Relaxed crystal structures

NdS2 (P21/c), relaxed in r2SCAN+rVV10:
{"group": "P2_1/c", "cell": {"a": 8.104, "b": 4.033, "c": 8.031, "beta": 89.95}, "sites": [["Nd", "4e", 0.2245, 0.2119, 0.3703], ["S", "4e", 0.1328, 0.7395, 0.1251], ["S", "4e", 0.4976, 0.6566, 0.3924]]}

TlNdTe2 (R-3m), relaxed in r2SCAN+rVV10:
{"group": "R-3m", "cell": {"a": 4.529, "c": 24.226}, "sites": [["Tl", "3a", 0, 0, 0], ["Nd", "3b", 0, 0, 0.5], ["Te", "6c", 0, 0, 0.2412]]}

CsNdCdTe3 (Cmcm), relaxed in r2SCAN+rVV10:
{"group": "Cmcm", "cell": {"a": 4.584, "b": 16.708, "c": 12.012}, "sites": [["Cs", "4c", 0, 0.7474, 0.25], ["Nd", "4a", 0, 0, 0], ["Cd", "4c", 0, 0.4601, 0.25], ["Te", "8f", 0, 0.372, 0.0515], ["Te", "4c", 0, 0.0651, 0.25]]}

BaNdAgTe3 (Cmcm), relaxed in r2SCAN+rVV10:
{"group": "Cmcm", "cell": {"a": 4.558, "b": 15.061, "c": 11.625}, "sites": [["Ba", "4c", 0, 0.7539, 0.25], ["Nd", "4a", 0, 0, 0], ["Ag", "4c", 0, 0.4702, 0.25], ["Te", "8f", 0, 0.3581, 0.0573], ["Te", "4c", 0, 0.0815, 0.25]]}

RaNdAgTe3 (Cmcm), relaxed in r2SCAN+rVV10:
{"group": "Cmcm", "cell": {"a": 4.602, "b": 15.302, "c": 11.685}, "sites": [["Ra", "4c", 0, 0.7521, 0.25], ["Nd", "4a", 0, 0, 0], ["Ag", "4c", 0, 0.4682, 0.25], ["Te", "8f", 0, 0.3607, 0.0547], ["Te", "4c", 0, 0.0764, 0.25]]}

CsNdHgTe3 (Cmcm), relaxed in r2SCAN+rVV10:
{"group": "Cmcm", "cell": {"a": 4.565, "b": 16.685, "c": 11.951}, "sites": [["Cs", "4c", 0, 0.749, 0.25], ["Nd", "4a", 0, 0, 0], ["Hg", "4c", 0, 0.4569, 0.25], ["Te", "8f", 0, 0.3706, 0.0489], ["Te", "4c", 0, 0.0661, 0.25]]}

CsNdHgPo3 (Cmcm), relaxed in r2SCAN+rVV10:
{"group": "Cmcm", "cell": {"a": 4.65, "b": 16.891, "c": 12.175}, "sites": [["Cs", "4c", 0, 0.7524, 0.25], ["Nd", "4a", 0, 0, 0], ["Hg", "4c", 0, 0.4563, 0.25], ["Po", "8f", 0, 0.3676, 0.0464], ["Po", "4c", 0, 0.0688, 0.25]]}

FrNdCdPo3 (Cmcm), relaxed in r2SCAN+rVV10:
{"group": "Cmcm", "cell": {"a": 4.667, "b": 17.292, "c": 12.239}, "sites": [["Fr", "4c", 0, 0.7488, 0.25], ["Nd", "4a", 0, 0, 0], ["Cd", "4c", 0, 0.4593, 0.25], ["Po", "8f", 0, 0.3716, 0.0485], ["Po", "4c", 0, 0.0656, 0.25]]}

FrNdPo2 (P63/mmc), relaxed in r2SCAN+rVV10:
{"group": "P6_3/mmc", "cell": {"a": 4.714, "c": 18.457}, "sites": [["Fr", "2d", "1/3", "2/3", 0.75], ["Nd", "2a", 0, 0, 0], ["Po", "4f", "1/3", "2/3", 0.0981]]}

CsNdTe4 (P4/nbm), relaxed in r2SCAN+rVV10:
{"group": "P4/nbm", "origin": 2, "cell": {"a": 6.953, "c": 9.471}, "sites": [["Nd", "2a", 0.25, 0.25, 0], ["Cs", "2b", 0.25, 0.25, 0.5], ["Te", "8m", 0.6078, 0.3922, 0.1993]]}

FrNdZnPo3 (Cmcm), relaxed in r2SCAN+rVV10:
{"group": "Cmcm", "cell": {"a": 4.564, "b": 17.291, "c": 12.146}, "sites": [["Fr", "4c", 0, 0.7436, 0.25], ["Nd", "4a", 0, 0, 0], ["Zn", "4c", 0, 0.4587, 0.25], ["Po", "8f", 0, 0.3732, 0.0599], ["Po", "4c", 0, 0.059, 0.25]]}

FrNdCdPo2Te (Cmcm), relaxed in r2SCAN+rVV10:
{"group": "Cmcm", "cell": {"a": 4.636, "b": 17.096, "c": 12.137}, "sites": [["Fr", "4c", 0, 0.7426, 0.25], ["Nd", "4a", 0, 0, 0], ["Cd", "4c", 0, 0.4579, 0.25], ["Po", "8f", 0, 0.3693, 0.0475], ["Te", "4c", 0, 0.0597, 0.25]]}

FrNdHgPoTe2 (Cmcm), relaxed in r2SCAN+rVV10:
{"group": "Cmcm", "cell": {"a": 4.596, "b": 17.244, "c": 12.064}, "sites": [["Fr", "4c", 0, 0.7547, 0.25], ["Nd", "4a", 0, 0, 0], ["Hg", "4c", 0, 0.4593, 0.25], ["Te", "8f", 0, 0.3758, 0.0496], ["Po", "4c", 0, 0.07, 0.25]]}

FrNdMgPo3 (Cmcm), relaxed in r2SCAN+rVV10:
{"group": "Cmcm", "cell": {"a": 4.682, "b": 17.291, "c": 12.318}, "sites": [["Fr", "4c", 0, 0.7449, 0.25], ["Nd", "4a", 0, 0, 0], ["Mg", "4c", 0, 0.4598, 0.25], ["Po", "8f", 0, 0.3731, 0.0526], ["Po", "4c", 0, 0.0616, 0.25]]}

Fr2Nd2MgCdPo6 (Amm2), relaxed in r2SCANh:
{"group": "Amm2", "cell": {"a": 12.376, "b": 4.71, "c": 17.727}, "sites": [["Fr", "2a", 0, 0, 0.747], ["Fr", "2b", 0.5, 0, 0.2516], ["Nd", "4c", 0.2476, 0, -0.0012], ["Cd", "2a", 0, 0, 0.46], ["Mg", "2b", 0.5, 0, 0.5351], ["Po", "4c", 0.1987, 0, 0.3741], ["Po", "4c", 0.3046, 0, 0.6209], ["Po", "2a", 0, 0, 0.0636], ["Po", "2b", 0.5, 0, 0.9372]]}

Fr2Nd2MgCdPo6 (Amm2), relaxed in r2SCAN+rVV10:
{"group": "Amm2", "cell": {"a": 12.276, "b": 4.672, "c": 17.29}, "sites": [["Fr", "2a", 0, 0, 0.7465], ["Fr", "2b", 0.5, 0, 0.2529], ["Nd", "4c", 0.2474, 0, -0.0012], ["Cd", "2a", 0, 0, 0.4576], ["Mg", "2b", 0.5, 0, 0.5384], ["Po", "4c", 0.2008, 0, 0.37], ["Po", "4c", 0.302, 0, 0.6254], ["Po", "2a", 0, 0, 0.0645], ["Po", "2b", 0.5, 0, 0.9371]]}

Fr2Nd2MgCdPo6 (P21/m), relaxed in r2SCAN+rVV10:
{"group": "P2_1/m", "cell": {"a": 9.344, "b": 12.28, "c": 8.951, "beta": 105.04}, "sites": [["Fr", "2e", 0.3718, 0.25, 0.4908], ["Fr", "2e", 0.8756, 0.25, 0.4959], ["Nd", "2a", 0, 0, 0], ["Nd", "2b", 0.5, 0, 0], ["Cd", "2e", 0.2299, 0.25, 0.9163], ["Mg", "2e", 0.7301, 0.25, 0.9209], ["Po", "4f", 0.1862, 0.0485, 0.7427], ["Po", "4f", 0.6867, 0.0524, 0.7462], ["Po", "2e", 0.0295, 0.25, 0.1267], ["Po", "2e", 0.5342, 0.25, 0.1276]]}

Fr2Nd2MgCdPo6 (P3m1), relaxed in r2SCAN+rVV10:
{"group": "P3m1", "cell": {"a": 4.703, "c": 26.369}, "sites": [["Po", "1b", "1/3", "2/3", 0], ["Nd", "1a", 0, 0, 0.0692], ["Po", "1c", "2/3", "1/3", 0.136], ["Cd", "1c", "2/3", "1/3", 0.2455], ["Po", "1b", "1/3", "2/3", 0.2866], ["Fr", "1a", 0, 0, 0.3947], ["Po", "1b", "1/3", "2/3", 0.5007], ["Nd", "1c", "2/3", "1/3", 0.5698], ["Po", "1a", 0, 0, 0.6369], ["Mg", "1a", 0, 0, 0.7452], ["Po", "1b", "1/3", "2/3", 0.7845], ["Fr", "1c", "2/3", "1/3", 0.894]]}
